Relaxed structures: C2/c NdB3O6(10-1) on F-43m GaAs(100)

1 cell of NdB3O6(10-1) on 4 of GaAs(100), with [101] along [01-1]; the film is strained by +1.4% and −1.1% in the plane and +0.2% along its normal. The learned potential PET-MAD placed the film on the substrate, for up to three pairs of terminations. DFT then relaxed up to 6 Å on each side of the interface, with the rest of the substrate held and the rest of the film rigid, and the same atoms of each slab alone.

The interface (32 As, 36 B, 32 Ga, 12 Nd and 72 O atoms), relaxed in r2SCAN+rVV10:
184
Lattice="0 7.9899 0 -7.9899 0 0 0 0 53.76" pbc="T T F"
Ga 0.001 -0.001 6.648
Ga -3.994 3.994 6.648
As -3.998 1.708 6.743
As -0.006 2.286 6.743
As -0.003 5.703 6.743
As -4.001 6.281 6.743
Ga -2.002 1.996 8.25
Ga -5.997 5.991 8.25
Ga -5.996 1.995 8.251
Ga -2.001 5.99 8.251
As -5.991 3.991 9.697
As -2 3.992 9.698
As -5.995 7.987 9.698
As -1.996 7.986 9.697
Ga -3.995 0 11.106
Ga 0 0 11.106
Ga -3.995 3.995 11.106
Ga 0 3.995 11.106
As -3.995 1.998 12.518
As 0 1.998 12.518
As -3.995 5.992 12.518
As 0 5.992 12.518
Ga -5.992 1.998 13.931
Ga -1.998 1.998 13.931
Ga -5.992 5.992 13.931
Ga -1.998 5.992 13.931
As -5.992 0 15.343
As -1.998 0 15.343
As -5.992 3.995 15.343
As -1.998 3.995 15.343
Ga -3.995 0 16.755
Ga 0 0 16.755
Ga -3.995 3.995 16.755
Ga 0 3.995 16.755
As -3.995 1.998 18.168
As 0 1.998 18.168
As -3.995 5.992 18.168
As 0 5.992 18.168
Ga -5.992 1.998 19.58
Ga -1.998 1.998 19.58
Ga -5.992 5.992 19.58
Ga -1.998 5.992 19.58
As -5.992 0 20.993
As -1.998 0 20.993
As -5.992 3.995 20.993
As -1.998 3.995 20.993
Ga -3.975 0.002 22.413
Ga -0.013 0.01 22.417
Ga -3.979 4.009 22.427
Ga -0.02 4.006 22.404
As -3.951 1.996 23.834
As -0.035 2.018 23.817
As -3.944 6.012 23.847
As -0.045 5.995 23.827
Ga -5.991 2.002 25.176
Ga -6.001 5.997 25.172
Ga -1.986 1.965 25.334
Ga -1.979 5.993 25.37
As -6.418 0.017 26.595
As -5.545 4.029 26.619
As -1.862 0.018 26.891
As -2.118 3.97 26.88
Ga -7.77 3.812 27.146
Ga -4.21 7.939 27.325
O -7.812 2.512 29.298
O -4.494 7.179 29.256
B -6.52 2.108 29.47
O -5.422 2.891 29.458
O -6.356 0.725 29.637
O -3.986 4.803 29.557
B -3.602 6.121 29.565
O -2.3 6.345 29.764
Nd -0.695 0.033 30.022
Nd -1.538 4.025 30.159
O -2.366 1.652 30.31
B -4.851 3.889 30.293
O -7.73 5.699 30.292
B -5.298 7.934 30.27
B -6.511 5.739 30.841
B -3.577 1.815 30.862
O -4.48 0.8 31.131
O -3.898 3.142 31.232
O -5.762 4.613 31.171
O -5.941 6.984 31.18
O -7.912 0.985 32.282
O -0.49 3.315 32.373
O -2.051 5.008 32.357
O -1.548 7.352 32.354
B -7.546 2.315 32.63
B -2.457 6.339 32.624
O -6.34 2.494 33.134
O -3.688 6.496 33.075
B -0.773 0.205 33.24
B -1.225 4.194 33.284
Nd -5.404 0.144 33.358
Nd -4.613 4.141 33.371
O -3.728 1.783 33.742
O -6.251 5.799 33.765
B -2.459 2.037 34.009
B -7.525 6.033 34.018
O -7.89 7.398 34.141
O -1.45 1.099 34.165
O -2.117 3.406 34.172
O -0.505 5.058 34.198
O -6.099 1.172 35.579
O -5.488 3.501 35.6
O -3.882 5.167 35.579
O -4.495 7.495 35.6
B -6.456 2.529 35.798
B -3.526 6.524 35.798
O -7.708 2.75 36.175
O -2.274 6.746 36.175
B -5.223 0.388 36.492
Nd -0.584 0.389 36.492
B -4.759 4.383 36.492
Nd -1.408 4.384 36.492
O -2.274 2.022 36.809
O -7.708 6.017 36.809
B -3.526 2.243 37.185
B -6.456 6.238 37.185
O -4.494 1.271 37.383
O -3.883 3.6 37.405
O -5.488 5.266 37.383
O -6.099 7.595 37.405
O -7.878 1.404 38.733
O -2.104 5.399 38.733
O -0.5 3.733 38.754
O -1.493 7.728 38.754
B -7.521 2.761 38.952
B -2.461 6.756 38.952
O -6.269 2.983 39.328
O -3.713 6.978 39.329
Nd -5.403 0.621 39.646
B -0.764 0.621 39.646
Nd -4.579 4.616 39.646
B -1.228 4.615 39.646
O -3.713 2.254 39.962
O -6.269 6.249 39.963
B -2.461 2.475 40.339
B -7.521 6.47 40.339
O -1.493 1.503 40.537
O -0.499 5.498 40.537
O -2.104 3.832 40.559
O -7.878 7.827 40.559
O -6.099 1.637 41.886
O -5.488 3.965 41.908
O -3.882 5.632 41.887
O -4.495 7.96 41.908
B -6.447 2.99 42.133
B -3.535 6.985 42.132
O -7.679 3.227 42.541
O -2.302 7.223 42.538
B -5.222 0.847 42.801
B -4.76 4.843 42.801
Nd -0.584 0.857 42.886
Nd -1.41 4.852 42.888
O -2.303 2.468 43.126
O -7.68 6.464 43.133
B -3.548 2.695 43.492
B -6.435 6.69 43.496
O -6.076 0.047 43.732
O -4.509 1.728 43.708
O -3.904 4.043 43.729
O -5.472 5.723 43.71
O -7.861 1.917 45.145
O -2.123 5.91 45.144
O -1.501 0.238 45.207
O -0.485 4.236 45.209
B -7.535 3.257 45.449
B -2.442 7.252 45.451
O -6.293 3.47 45.898
O -3.683 7.467 45.906
Nd -5.451 1.061 46.031
Nd -4.528 5.055 46.028
B -0.75 1.119 46.118
B -1.241 5.113 46.118
O -3.806 2.662 46.672
O -6.179 6.652 46.658
B -2.48 2.937 46.825
B -7.503 6.933 46.819
O -7.77 0.325 46.895
O -1.488 2.016 46.926
O -2.208 4.318 46.895
O -0.507 6.014 46.925

The strained slab of C2/c NdB3O6(10-1) alone (36 B, 12 Nd and 72 O atoms), relaxed in r2SCAN+rVV10:
120
Lattice="0 7.9899 0 -7.9899 0 0 0 0 32" pbc="T T F"
O -6.209 0.743 7.339
O -5.46 3.041 7.306
O -3.739 4.738 7.338
O -4.488 7.036 7.305
B -6.469 2.133 7.405
B -3.479 6.129 7.405
O -7.795 2.414 7.538
O -2.153 6.409 7.538
B -4.722 3.948 8.11
B -5.226 7.943 8.11
Nd -0.522 0.041 8.16
Nd -1.436 4.036 8.16
O -2.29 1.631 8.265
O -7.658 5.626 8.264
B -3.52 1.821 8.758
B -6.427 5.815 8.758
O -4.461 0.839 9.014
O -5.487 4.834 9.014
O -3.847 3.159 9.093
O -6.101 7.154 9.093
O -7.889 1.047 10.327
O -2.059 5.043 10.327
O -0.473 3.374 10.358
O -1.484 7.369 10.358
B -7.512 2.39 10.593
B -2.435 6.385 10.593
O -6.28 2.588 11.013
O -3.667 6.583 11.013
Nd -5.382 0.215 11.266
B -0.748 0.25 11.265
Nd -4.566 4.21 11.266
B -1.209 4.245 11.264
O -3.703 1.851 11.649
O -6.244 5.846 11.65
B -2.446 2.091 11.97
B -7.501 6.086 11.97
O -7.855 7.451 12.15
O -1.461 1.132 12.16
O -2.092 3.456 12.15
O -0.496 5.126 12.159
O -6.082 1.24 13.532
O -3.865 5.235 13.532
O -5.471 3.569 13.553
O -4.477 7.564 13.554
B -6.439 2.597 13.751
B -3.508 6.592 13.751
O -7.69 2.819 14.128
O -2.257 6.814 14.128
B -5.206 0.457 14.445
Nd -0.566 0.457 14.445
B -4.741 4.452 14.445
Nd -1.39 4.452 14.445
O -2.257 2.09 14.762
O -7.69 6.085 14.762
B -3.508 2.311 15.138
B -6.439 6.306 15.138
O -4.476 1.339 15.336
O -5.47 5.334 15.336
O -3.865 3.668 15.358
O -6.082 7.663 15.358
O -7.86 1.472 16.686
O -0.482 3.801 16.707
O -2.087 5.468 16.686
O -1.476 7.796 16.707
B -7.503 2.83 16.905
B -2.444 6.824 16.905
O -6.252 3.051 17.282
O -3.695 7.046 17.282
Nd -5.385 0.689 17.599
B -0.746 0.689 17.599
Nd -4.561 4.684 17.599
B -1.211 4.684 17.599
O -3.695 2.322 17.916
O -6.252 6.317 17.916
B -2.444 2.543 18.292
B -7.503 6.538 18.292
O -1.476 1.572 18.49
O -2.087 3.9 18.512
O -0.481 5.566 18.49
O -7.86 7.895 18.512
O -6.082 1.705 19.84
O -3.865 5.7 19.84
O -4.477 0.038 19.861
O -5.471 4.033 19.861
B -6.429 3.058 20.086
B -3.518 7.053 20.085
O -7.662 3.295 20.494
O -2.284 7.291 20.492
B -5.205 0.915 20.754
Nd -0.566 0.925 20.839
B -4.743 4.911 20.754
Nd -1.392 4.92 20.841
O -2.285 2.536 21.079
O -7.663 6.532 21.086
B -3.531 2.763 21.445
B -6.417 6.759 21.449
O -6.058 0.116 21.685
O -4.492 1.796 21.662
O -3.887 4.111 21.682
O -5.455 5.791 21.663
O -7.843 1.985 23.098
O -2.106 5.979 23.097
O -1.484 0.306 23.16
O -0.468 4.304 23.162
B -7.518 3.326 23.402
B -2.425 7.32 23.404
O -6.275 3.539 23.852
O -3.666 7.535 23.859
Nd -5.434 1.129 23.984
Nd -4.51 5.123 23.981
B -0.732 1.187 24.071
B -1.224 5.181 24.071
O -3.788 2.73 24.625
O -6.162 6.72 24.611
O -7.753 0.393 24.848
B -2.462 3.005 24.778
O -2.19 4.386 24.848
B -7.485 7.001 24.772
O -1.47 2.084 24.879
O -0.49 6.083 24.878

The interface (32 As, 36 B, 32 Ga, 12 Nd and 72 O atoms), relaxed in r2SCAN+rVV10:
184
Lattice="0 7.9899 0 -7.9899 0 0 0 0 56" pbc="T T F"
As -3.993 1.977 6.641
As -7.988 5.972 6.641
Ga -5.493 1.994 8.427
Ga -2.501 1.994 8.434
Ga -6.496 5.989 8.434
Ga -1.498 5.989 8.427
As -5.992 3.991 9.755
As -1.999 3.994 9.753
As -5.993 7.989 9.753
As -1.997 7.986 9.755
Ga 0 0.022 11.186
Ga -3.995 4.017 11.186
Ga -0.001 3.974 11.185
Ga -3.996 7.969 11.185
As -3.995 1.998 12.601
As 0 1.998 12.601
As -3.995 5.992 12.601
As 0 5.992 12.601
Ga -5.992 1.998 14.014
Ga -1.998 1.998 14.014
Ga -5.992 5.992 14.014
Ga -1.998 5.992 14.014
As -5.992 0 15.426
As -1.998 0 15.426
As -5.992 3.995 15.426
As -1.998 3.995 15.426
Ga -3.995 0 16.838
Ga 0 0 16.838
Ga -3.995 3.995 16.838
Ga 0 3.995 16.838
As -3.995 1.998 18.251
As 0 1.998 18.251
As -3.995 5.992 18.251
As 0 5.992 18.251
Ga -5.992 1.998 19.663
Ga -1.998 1.998 19.663
Ga -5.992 5.992 19.663
Ga -1.998 5.992 19.663
As -5.992 0 21.076
As -1.998 0 21.076
As -5.992 3.995 21.076
As -1.998 3.995 21.076
Ga -3.995 0 22.488
Ga 0 0 22.488
Ga -3.995 3.995 22.488
Ga 0 3.995 22.488
As -7.986 2.011 23.918
As -4.035 2.005 23.902
As -3.985 5.976 23.916
As -0.035 5.983 23.904
Ga -2.033 2.031 25.287
Ga -6.02 5.946 25.285
Ga -5.993 2.017 25.381
Ga -1.994 5.964 25.382
As -2.1 0.049 26.709
As -6.092 7.929 26.701
As -6.068 4.027 26.834
As -2.073 3.95 26.835
Ga -0.111 0.416 28.044
Ga -4.114 7.556 28.049
Ga -0.086 3.401 28.172
Ga -4.082 4.565 28.176
As -7.552 1.816 29.805
As -3.651 6.153 29.837
O -2.613 2.668 31.605
O -4.932 3.342 31.583
O -0.956 4.416 31.592
O -6.617 5.06 31.613
B -3.988 2.362 31.693
B -7.987 5.381 31.691
O -4.233 1.032 31.811
O -0.229 6.716 31.789
Nd -1.831 0.354 32.43
B -1.819 3.627 32.398
B -5.812 4.107 32.398
Nd -5.827 7.374 32.433
O -7.423 1.124 32.777
O -3.421 6.604 32.797
B -7.648 2.393 33.133
B -3.655 5.334 33.144
O -1.016 2.733 33.343
O -6.685 3.363 33.326
O -2.703 4.352 33.331
O -5.016 5.002 33.347
O -2.867 0.973 34.622
O -6.863 6.751 34.623
O -1.192 7.367 34.65
O -5.188 0.357 34.652
B -4.22 1.322 34.881
B -0.226 6.401 34.882
O -4.437 2.557 35.29
O -0.443 5.165 35.288
B -2.079 0.101 35.546
B -6.074 7.621 35.547
Nd -2.061 3.444 35.559
Nd -6.056 4.277 35.559
O -7.69 2.585 35.905
O -3.695 5.135 35.909
B -7.923 1.329 36.247
B -3.928 6.391 36.247
O -6.96 0.349 36.436
O -1.294 0.977 36.448
O -5.289 6.744 36.448
O -2.965 7.371 36.434
O -3.081 2.752 37.803
O -5.41 3.364 37.825
O -1.415 4.357 37.825
O -7.076 4.968 37.803
B -4.438 2.395 38.022
B -0.443 5.325 38.022
O -4.66 1.143 38.399
O -0.665 6.577 38.399
Nd -2.298 0.277 38.716
B -2.297 3.628 38.716
B -6.293 4.092 38.716
Nd -6.293 7.443 38.716
O -7.926 1.143 39.033
O -3.931 6.577 39.033
B -0.157 2.395 39.409
B -4.152 5.325 39.409
O -1.514 2.752 39.629
O -7.175 3.363 39.607
O -3.18 4.357 39.607
O -5.509 4.969 39.629
O -5.642 0.362 40.979
O -3.314 0.973 40.957
O -7.308 6.747 40.957
O -1.647 7.359 40.979
B -4.67 1.33 41.176
B -0.676 6.39 41.176
O -4.892 2.582 41.553
O -0.897 5.138 41.553
B -2.53 0.097 41.87
Nd -2.53 3.448 41.87
Nd -6.525 4.272 41.87
B -6.525 7.623 41.87
O -0.168 2.582 42.187
O -4.163 5.138 42.187
B -0.389 1.33 42.563
B -4.384 6.39 42.563
O -7.407 0.362 42.761
O -1.746 0.974 42.783
O -5.741 6.747 42.783
O -3.412 7.358 42.761
O -3.546 2.752 44.111
O -5.874 3.364 44.133
O -1.879 4.357 44.132
O -7.541 4.968 44.111
B -4.899 2.405 44.356
B -0.904 5.316 44.357
O -5.137 1.171 44.763
O -1.141 6.549 44.765
B -2.757 3.629 45.025
B -6.751 4.091 45.025
Nd -2.766 0.279 45.112
Nd -6.761 7.443 45.11
O -0.382 1.172 45.35
O -4.378 6.549 45.357
B -0.609 2.417 45.716
B -4.604 5.304 45.72
O -7.632 3.378 45.933
O -3.637 4.341 45.934
O -1.957 2.773 45.953
O -5.952 4.945 45.956
O -6.142 0.371 47.431
O -3.825 0.992 47.368
O -7.821 6.73 47.369
O -2.15 7.344 47.433
B -5.166 1.312 47.675
B -1.172 6.405 47.673
O -5.381 2.552 48.13
O -1.385 5.162 48.123
B -3.027 0.11 48.342
Nd -2.969 3.397 48.252
Nd -6.965 4.32 48.255
B -7.023 7.609 48.342
O -0.576 2.675 48.897
O -4.566 5.048 48.882
B -0.851 1.349 49.049
B -4.847 6.372 49.043
O -7.92 0.357 49.15
O -2.232 1.077 49.119
O -6.229 6.639 49.119
O -3.929 7.366 49.149
